Relaxed structures from a DFT study of the aqueous cleavage of the Mo-O bond of MoO2(OH)-OMoO2OH (a cluster model of MoO3) by HO2⁻ (keeping its O-O bond); 3 further explicit waters

They can include metastable forms and fragments. Learned potentials proposed many of the starting structures.

The reactants' complex (9 H, 2 Mo and 12 O atoms, charge -1, singlet), relaxed in B3LYP-D4 in a continuum of water:
23
pbc="F F F"
O -2.193 -0.685 -0.929
Mo -1.182 -2 -0.372
O -2.139 -3.417 -0.154
O 0.063 -2.316 -1.56
O -0.389 -1.502 1.268
Mo 0.453 -0.024 2.105
O 2.181 -0.173 1.947
O -0.063 1.477 1.362
O 0.04 -0.006 3.779
O -2.712 2.02 1.03
O -3.253 0.7 1.228
O 1.449 -0.177 -2.157
O 3.372 -0.001 -0.491
O -0.365 1.425 -1.4
H -1.125 0.803 -1.379
H -1.75 1.894 1.239
H -2.971 0.217 0.412
H 2.237 -0.101 -1.492
H 0.991 -1.062 -1.984
H 0.738 0.533 -1.874
H 2.977 -0.031 0.418
H -0.175 1.567 -0.444
H 3.818 0.859 -0.552

The products' complex (9 H, 2 Mo and 12 O atoms, charge -1, singlet), relaxed in B3LYP-D4 in a continuum of water:
23
pbc="F F F"
O 1.866 -2.687 2.209
Mo 0.871 -1.557 1.372
O 0.901 -1.901 -0.359
O -0.883 -1.716 2.008
O 1.451 0.075 1.629
Mo -1.787 1.663 -0.068
O -1.01 1.384 -1.602
O -2.717 3.09 -0.129
O -0.357 2.091 1.088
O -3.046 0.169 -0.062
O -2.409 0.296 1.251
O -1.817 -2.068 -1.394
O 2.748 1.413 -0.393
O 1.204 0.095 -1.936
H -1.513 -0.996 1.696
H 0.269 1.37 1.352
H 0.316 0.586 -1.871
H -0.901 -2.051 -1.056
H -2.252 -1.318 -0.94
H 2.418 0.987 0.434
H 3.684 1.167 -0.457
H 1.084 -0.752 -1.372
H 1.88 0.662 -1.399

An intermediate (9 H, 2 Mo and 12 O atoms, charge -1, singlet), relaxed in B3LYP-D4 in a continuum of water:
23
pbc="F F F"
O -2.103 0.691 3.192
Mo -1.078 0.496 1.814
O -1.846 -0.586 0.666
O -0.834 2.048 1.064
O 0.565 -0.233 2.376
Mo 2.278 -0.829 1.783
O 3.168 -0.972 3.239
O 1.951 -2.38 1.113
O -2.924 0.242 -1.736
O 3.544 -0.05 0.539
O 2.36 0.809 0.621
O -0.815 1.994 -1.688
O 0.004 -1.873 -0.958
O 1.1 0.349 -1.617
H -2.61 -0.132 -0.88
H -1.607 1.42 -1.842
H 0.649 -2.236 -0.317
H 0.667 -0.565 -1.414
H -0.851 2.175 -0.718
H -2.819 -0.478 -2.377
H 0.317 1.041 -1.699
H -0.721 -1.517 -0.393
H 1.604 0.587 -0.769

An intermediate (9 H, 2 Mo and 12 O atoms, charge -1, singlet), relaxed in B3LYP-D4 in a continuum of water:
23
pbc="F F F"
O 2.84 1.083 1.921
Mo 1.461 0.187 1.391
O 1.957 -1.037 0.24
O 0.705 -0.575 2.757
O 0.214 1.364 0.569
Mo -0.827 1.386 -1.036
O 0.575 1.764 -2.193
O -1.499 -0.063 -1.671
O -1.873 2.712 -1.262
O -2.365 0.802 0.693
O -2.199 1.577 1.888
O 2.274 -0.216 -2.383
O -1.737 -1.538 1.595
O -0.348 -2.45 -0.617
H -0.737 -1.727 -1.149
H -2.163 -0.153 1.014
H -1.226 1.71 1.904
H 1.264 1.031 -2.338
H 3.193 0.051 -2.538
H 2.253 -0.547 -1.453
H -0.986 -1.297 2.177
H 0.518 -2.083 -0.336
H -1.294 -1.982 0.828
